Relaxed structures: P-3m1 PtSe2(0001) on Im-3m W(100)

5 cells of PtSe2(0001) on 6 of W(100), with [1-100] along [001]; the film is strained by +1.6% and −2.2% in the plane and +0.7% along its normal. The learned potential PET-MAD placed the film on the substrate, for up to three pairs of terminations. DFT then relaxed up to 6 Å on each side of the interface, with the rest of the substrate held and the rest of the film rigid, and the same atoms of each slab alone.

The interface (15 Pt, 30 Se and 48 W atoms), relaxed in r2SCAN+rVV10:
93
Lattice="-6.3177 0 0 -3.1589 -9.4765 0 0 0 40.32" pbc="T T F"
W -7.891 -7.898 7.189
W -4.732 -7.898 7.189
W -7.891 -4.739 7.189
W -4.732 -4.739 7.189
W -4.732 -1.58 7.189
W -1.573 -1.58 7.189
W -6.315 -6.317 8.584
W -3.156 -6.317 8.584
W -6.315 -3.158 8.584
W -3.156 -3.158 8.584
W -6.315 0.001 8.584
W -3.156 0.001 8.584
W -7.897 -7.897 10.234
W -4.738 -7.897 10.234
W -4.738 -4.738 10.234
W -1.579 -4.738 10.234
W -4.738 -1.579 10.234
W -1.579 -1.579 10.234
W -6.318 -6.318 11.778
W -3.159 -6.318 11.778
W -6.318 -3.159 11.778
W -3.159 -3.159 11.778
W -3.159 0 11.778
W 0 0 11.778
W -7.902 -7.894 13.386
W -4.741 -7.895 13.384
W -4.742 -4.743 13.379
W -1.584 -4.742 13.384
W -4.742 -1.578 13.37
W -1.583 -1.578 13.369
W -6.321 -9.474 14.916
W -3.165 -9.471 14.923
W -6.321 -6.322 14.934
W -3.172 -6.321 14.942
W -6.321 -3.158 14.91
W -3.167 -3.158 14.913
W -1.597 -4.756 16.525
W -4.742 -4.728 16.54
W -1.586 -1.605 16.503
W -4.753 -1.536 16.512
W -7.917 -7.885 16.555
W -4.742 -7.912 16.562
W -6.331 -3.178 17.97
W -3.173 -3.133 18
W -3.148 -0.01 17.978
W -6.34 -6.298 18.062
W -3.158 -6.316 18.127
W -0.039 -0.038 18.061
Se -7.903 -8.033 19.46
Se -1.61 -4.502 19.509
Se -4.791 -2.792 19.958
Se -4.811 -6.372 20.125
Se -1.724 -0.572 20.063
Pt -5.565 -0.796 21.221
Pt -2.191 -2.787 21.535
Pt -5.534 -8.264 21.735
Pt -5.059 -4.468 21.773
Pt -7.99 -6.793 22.269
Se -3.505 -0.787 22.639
Se -3.258 -8.509 22.675
Se -2.845 -4.76 22.835
Se -6.375 -2.68 22.755
Se -5.909 -6.268 23.215
Se -7.038 -8.344 25.604
Se -3.879 -6.449 25.604
Se -7.038 -4.554 25.604
Se -3.879 -2.658 25.604
Se -0.72 -0.763 25.604
Pt -4.911 -8.343 26.916
Pt -8.07 -6.448 26.916
Pt -4.912 -4.553 26.916
Pt -1.753 -2.657 26.916
Pt -4.911 -0.762 26.916
Se -2.784 -8.343 28.226
Se -5.943 -6.448 28.226
Se -2.784 -4.553 28.226
Se -5.943 -2.657 28.226
Se -2.784 -0.762 28.226
Se -6.913 -8.351 30.935
Se -3.754 -6.456 30.935
Se -6.913 -4.56 30.935
Se -3.754 -2.665 30.935
Se -0.595 -0.77 30.935
Pt -4.779 -8.35 32.229
Pt -7.938 -6.455 32.229
Pt -4.779 -4.559 32.229
Pt -1.621 -2.664 32.229
Pt -4.779 -0.769 32.229
Se -8.967 -8.35 33.544
Se -5.809 -6.455 33.544
Se -2.65 -4.56 33.544
Se -5.809 -2.664 33.544
Se -2.65 -0.769 33.544

The strained slab of P-3m1 PtSe2(0001) alone (15 Pt and 30 Se atoms), relaxed in r2SCAN+rVV10:
45
Lattice="-6.3177 0 0 -3.1589 -9.4765 0 0 0 26.88" pbc="T T F"
Se -7.939 -8.216 6.812
Se -4.781 -6.321 6.812
Se -1.622 -4.426 6.812
Se -4.78 -2.53 6.812
Se -1.621 -0.636 6.812
Pt -5.808 -8.217 8.128
Pt -2.65 -6.322 8.128
Pt -5.809 -4.425 8.128
Pt -2.65 -2.531 8.128
Pt -5.809 -0.635 8.128
Se -3.677 -8.218 9.423
Se -6.835 -6.322 9.422
Se -3.677 -4.427 9.422
Se -6.836 -2.531 9.423
Se -3.677 -0.637 9.423
Se -7.812 -8.21 12.129
Se -4.653 -6.315 12.129
Se -1.494 -4.42 12.129
Se -4.653 -2.524 12.129
Se -1.494 -0.629 12.129
Pt -5.686 -8.209 13.44
Pt -2.527 -6.314 13.44
Pt -5.686 -4.419 13.44
Pt -2.527 -2.523 13.44
Pt -5.686 -0.628 13.44
Se -3.558 -8.209 14.75
Se -6.717 -6.314 14.75
Se -3.558 -4.419 14.75
Se -6.717 -2.523 14.75
Se -3.558 -0.628 14.75
Se -7.687 -8.217 17.459
Se -4.528 -6.322 17.459
Se -7.687 -4.426 17.459
Se -4.528 -2.531 17.459
Se -1.369 -0.636 17.459
Pt -5.553 -8.216 18.754
Pt -2.395 -6.321 18.754
Pt -5.553 -4.426 18.754
Pt -2.395 -2.53 18.754
Pt -5.553 -0.635 18.754
Se -3.424 -8.217 20.068
Se -6.582 -6.321 20.068
Se -3.424 -4.426 20.068
Se -6.582 -2.531 20.068
Se -3.424 -0.635 20.068
